Relaxed structures: Pnma GeS(100) on I41/amd LuPO4(100)

5 cells of GeS(100) on 2 of LuPO4(100), with [011] along [001]; the film is strained by +3.9% and −3.8% in the plane and +0.1% along its normal. The learned potential PET-MAD placed the film on the substrate, for up to three pairs of terminations. DFT then relaxed up to 6 Å on each side of the interface, with the rest of the substrate held and the rest of the film rigid, and the same atoms of each slab alone.

The interface (50 Ge, 24 Lu, 96 O, 24 P and 50 S atoms), relaxed in r2SCAN+rVV10:
244
Lattice="5.9127 0 0 0 13.4158 0 0 0 60.48" pbc="T T F"
O 5.445 0.002 7.388
O 4.899 3.353 7.388
O 5.445 6.71 7.388
O 4.899 10.06 7.388
P 4.429 0 8.5
O 3.42 1.177 8.494
O 1.014 2.176 8.492
P 0.005 3.354 8.499
O 1.014 4.531 8.489
O 3.42 5.53 8.491
P 4.429 6.708 8.5
O 3.42 7.885 8.494
O 1.014 8.884 8.492
P 0.005 10.062 8.499
O 1.014 11.239 8.489
O 3.42 12.238 8.491
Lu 1.398 0.001 8.641
Lu 3.037 3.356 8.643
Lu 1.398 6.709 8.641
Lu 3.037 10.064 8.643
O 5.315 -0.001 9.791
O 5.034 3.354 9.791
O 5.315 6.707 9.791
O 5.034 10.062 9.791
O 2.457 3.355 10.777
O 1.975 6.706 10.778
O 2.457 10.063 10.777
O 1.975 13.414 10.778
P 2.94 0 11.975
Lu 5.889 0.003 11.955
O 3.899 1.197 11.973
O 0.534 2.158 11.974
P 1.494 3.355 11.976
Lu 4.46 3.357 11.955
O 0.534 4.551 11.976
O 3.899 5.511 11.975
P 2.94 6.708 11.975
Lu 5.889 6.711 11.955
O 3.899 7.905 11.973
O 0.534 8.866 11.974
P 1.494 10.063 11.976
Lu 4.46 10.065 11.955
O 0.534 11.259 11.976
O 3.899 12.219 11.975
O 1.994 0 13.181
O 2.441 3.354 13.181
O 1.994 6.708 13.181
O 2.441 10.062 13.181
O 5.397 0 14.144
O 4.95 3.354 14.144
O 5.397 6.708 14.144
O 4.95 10.062 14.144
Lu 1.478 0 15.339
P 4.434 0 15.339
O 3.472 1.196 15.339
O 0.963 2.158 15.339
P 0 3.354 15.339
Lu 2.956 3.354 15.339
O 0.963 4.55 15.339
O 3.472 5.512 15.339
Lu 1.478 6.708 15.339
P 4.434 6.708 15.339
O 3.472 7.904 15.339
O 0.963 8.866 15.339
P 0 10.062 15.339
Lu 2.956 10.062 15.339
O 0.963 11.258 15.339
O 3.472 12.22 15.339
O 5.397 0 16.535
O 4.95 3.354 16.535
O 5.397 6.708 16.535
O 4.95 10.062 16.535
O 1.994 0 17.498
O 2.441 3.354 17.498
O 1.994 6.708 17.498
O 2.441 10.062 17.498
Lu 0 0 18.693
P 2.956 0 18.693
O 3.919 1.196 18.693
O 0.516 2.158 18.693
P 1.478 3.354 18.693
Lu 4.434 3.354 18.693
O 0.516 4.55 18.693
O 3.919 5.512 18.693
Lu 0 6.708 18.693
P 2.956 6.708 18.693
O 3.919 7.904 18.693
O 0.516 8.866 18.693
P 1.478 10.062 18.693
Lu 4.434 10.062 18.693
O 0.516 11.258 18.693
O 3.919 12.22 18.693
O 1.994 0 19.889
O 2.441 3.354 19.889
O 1.994 6.708 19.889
O 2.441 10.062 19.889
O 5.397 0 20.852
O 4.95 3.354 20.852
O 5.397 6.708 20.852
O 4.95 10.062 20.852
Lu 2.944 3.354 22.049
Lu 1.494 -0.001 22.055
P 4.442 -0.001 22.053
O 3.479 1.198 22.056
O 0.959 2.155 22.055
P 5.909 3.354 22.051
O 0.96 4.552 22.05
O 3.478 5.508 22.052
Lu 1.494 6.706 22.054
P 4.442 6.706 22.054
O 3.478 7.905 22.058
O 0.957 8.862 22.054
Lu 2.94 10.061 22.05
P 5.907 10.061 22.051
O 0.957 11.259 22.054
O 3.478 12.216 22.053
O 4.933 3.358 23.248
O 5.419 6.702 23.25
O 4.928 10.06 23.246
O 5.419 13.414 23.248
O 2.386 3.364 24.196
O 2.053 6.694 24.199
O 2.373 10.06 24.198
O 2.059 13.411 24.199
Lu 4.38 3.345 25.365
Lu 0.068 6.705 25.378
Lu 4.362 10.053 25.357
Lu 0.07 13.41 25.373
O 3.974 1.173 25.487
O 0.466 2.168 25.459
P 1.476 3.344 25.46
O 0.474 4.528 25.507
O 3.969 5.518 25.489
P 2.963 6.704 25.47
O 3.976 7.882 25.467
O 0.458 8.879 25.487
P 1.466 10.062 25.469
O 0.452 11.236 25.483
O 3.977 12.229 25.484
P 2.963 13.408 25.473
O 2.501 3.308 26.576
O 1.951 6.724 26.59
O 2.487 10.065 26.585
O 1.943 13.395 26.585
Ge 0.294 0.781 28.99
Ge 5.078 6.223 29.032
Ge 1.416 8.842 29.074
Ge 3.762 11.63 29.083
Ge 2.457 3.622 29.173
S 4.966 3.859 29.201
S 3.808 9.238 29.316
S 0.31 11.847 29.333
S 2.615 1.203 29.376
S 1.497 6.483 29.533
S 5.569 1.167 31.297
S 4.43 6.524 31.334
S 0.875 9.208 31.426
S 3.254 11.894 31.42
Ge 5.519 3.524 31.615
S 2.033 3.816 31.579
Ge 3.171 0.861 31.698
Ge 4.374 8.895 31.658
Ge 0.84 11.572 31.693
Ge 2.033 6.193 31.847
Ge 1.137 0.247 34.362
Ge 3.502 2.931 34.362
Ge 5.867 5.614 34.362
Ge 2.32 8.297 34.362
Ge 4.685 10.98 34.362
S 1.088 2.615 34.656
S 3.453 5.298 34.656
S 5.818 7.982 34.656
S 2.271 10.665 34.656
S 4.636 13.348 34.656
S 4.043 2.614 36.721
S 0.495 5.298 36.721
S 2.86 7.981 36.721
S 5.226 10.664 36.721
S 1.678 13.347 36.721
Ge 4.09 0.246 37.014
Ge 0.542 2.929 37.014
Ge 2.907 5.613 37.014
Ge 5.272 8.296 37.014
Ge 1.725 10.979 37.014
Ge 0.27 0.956 39.627
Ge 2.635 3.639 39.627
Ge 5 6.322 39.627
Ge 1.453 9.005 39.627
Ge 3.818 11.689 39.627
S 2.685 1.275 39.926
S 5.05 3.958 39.926
S 1.503 6.641 39.926
S 3.868 9.324 39.926
S 0.32 12.008 39.926
S 5.641 1.271 41.982
S 2.094 3.954 41.982
S 4.459 6.637 41.982
S 0.911 9.32 41.982
S 3.276 12.004 41.982
Ge 3.228 0.954 42.281
Ge 5.593 3.637 42.281
Ge 2.045 6.32 42.281
Ge 4.41 9.003 42.281
Ge 0.863 11.687 42.281
Ge 1.137 0.247 44.896
Ge 3.502 2.931 44.896
Ge 5.867 5.614 44.896
Ge 2.32 8.297 44.896
Ge 4.685 10.98 44.896
S 1.088 2.615 45.19
S 3.453 5.298 45.19
S 5.818 7.982 45.19
S 2.271 10.665 45.19
S 4.636 13.348 45.19
S 4.043 2.614 47.255
S 0.495 5.298 47.255
S 2.86 7.981 47.255
S 5.226 10.664 47.255
S 1.678 13.347 47.255
Ge 4.09 0.246 47.549
Ge 0.542 2.929 47.549
Ge 2.907 5.613 47.549
Ge 5.272 8.296 47.549
Ge 1.725 10.979 47.549
Ge 0.142 0.922 50.267
Ge 2.507 3.605 50.267
Ge 4.872 6.288 50.267
Ge 1.325 8.971 50.267
Ge 3.69 11.654 50.267
S 2.558 1.242 50.585
S 4.923 3.925 50.585
S 1.375 6.608 50.585
S 3.74 9.291 50.585
S 0.193 11.975 50.585
S 5.498 1.248 52.596
S 1.951 3.931 52.596
S 4.316 6.614 52.596
S 0.768 9.297 52.596
S 3.133 11.98 52.596
Ge 3.092 0.936 52.923
Ge 5.457 3.619 52.923
Ge 1.91 6.302 52.923
Ge 4.275 8.985 52.923
Ge 0.727 11.668 52.923

The strained slab of Pnma GeS(100) alone (50 Ge and 50 S atoms), relaxed in r2SCAN+rVV10:
100
Lattice="5.9127 0 0 0 13.4158 0 0 0 38.4" pbc="T T F"
Ge 0.236 0.854 7.273
Ge 2.602 3.537 7.273
Ge 4.966 6.22 7.271
Ge 1.418 8.902 7.272
Ge 3.782 11.586 7.272
S 2.635 1.163 7.573
S 5.001 3.846 7.572
S 1.453 6.528 7.572
S 3.818 9.212 7.573
S 0.269 11.895 7.574
S 5.607 1.156 9.605
S 2.059 3.839 9.605
S 4.425 6.524 9.603
S 0.877 9.205 9.604
S 3.243 11.89 9.605
Ge 3.198 0.843 9.912
Ge 5.563 3.525 9.911
Ge 2.016 6.208 9.911
Ge 4.38 8.893 9.912
Ge 0.834 11.574 9.912
Ge 1.215 0.182 12.605
Ge 3.58 2.865 12.605
Ge 0.032 5.548 12.605
Ge 2.397 8.231 12.605
Ge 4.762 10.915 12.605
S 1.166 2.55 12.899
S 3.531 5.233 12.899
S 5.896 7.916 12.899
S 2.348 10.599 12.899
S 4.713 13.282 12.899
S 4.121 2.549 14.964
S 0.573 5.232 14.964
S 2.938 7.915 14.964
S 5.303 10.598 14.964
S 1.756 13.281 14.964
Ge 4.168 0.181 15.258
Ge 0.62 2.864 15.258
Ge 2.985 5.547 15.258
Ge 5.35 8.23 15.258
Ge 1.803 10.913 15.258
Ge 0.348 0.89 17.87
Ge 2.713 3.574 17.87
Ge 5.078 6.257 17.87
Ge 1.531 8.94 17.87
Ge 3.896 11.623 17.87
S 2.763 1.209 18.169
S 5.128 3.892 18.169
S 1.58 6.576 18.169
S 3.946 9.259 18.169
S 0.398 11.942 18.169
S 5.719 1.205 20.225
S 2.172 3.889 20.225
S 4.537 6.572 20.225
S 0.989 9.255 20.225
S 3.354 11.938 20.225
Ge 3.306 0.888 20.524
Ge 5.671 3.571 20.524
Ge 2.123 6.255 20.524
Ge 4.488 8.938 20.524
Ge 0.941 11.621 20.524
Ge 1.215 0.182 23.139
Ge 3.58 2.865 23.139
Ge 0.032 5.548 23.139
Ge 2.397 8.231 23.139
Ge 4.762 10.915 23.139
S 1.166 2.55 23.433
S 3.531 5.233 23.433
S 5.896 7.916 23.433
S 2.348 10.599 23.433
S 4.713 13.282 23.433
S 4.121 2.549 25.498
S 0.573 5.232 25.498
S 2.938 7.915 25.498
S 5.303 10.598 25.498
S 1.756 13.281 25.498
Ge 4.168 0.181 25.792
Ge 0.62 2.864 25.792
Ge 2.985 5.547 25.792
Ge 5.35 8.23 25.792
Ge 1.803 10.913 25.792
Ge 0.22 0.856 28.51
Ge 2.585 3.539 28.51
Ge 4.95 6.222 28.51
Ge 1.402 8.905 28.51
Ge 3.767 11.589 28.51
S 2.635 1.176 28.828
S 5.001 3.86 28.828
S 1.453 6.543 28.828
S 3.818 9.226 28.828
S 0.271 11.909 28.828
S 5.576 1.182 30.839
S 2.028 3.865 30.839
S 4.394 6.548 30.839
S 0.846 9.232 30.839
S 3.211 11.915 30.839
Ge 3.17 0.87 31.166
Ge 5.535 3.553 31.166
Ge 1.988 6.237 31.166
Ge 4.353 8.92 31.166
Ge 0.805 11.603 31.166
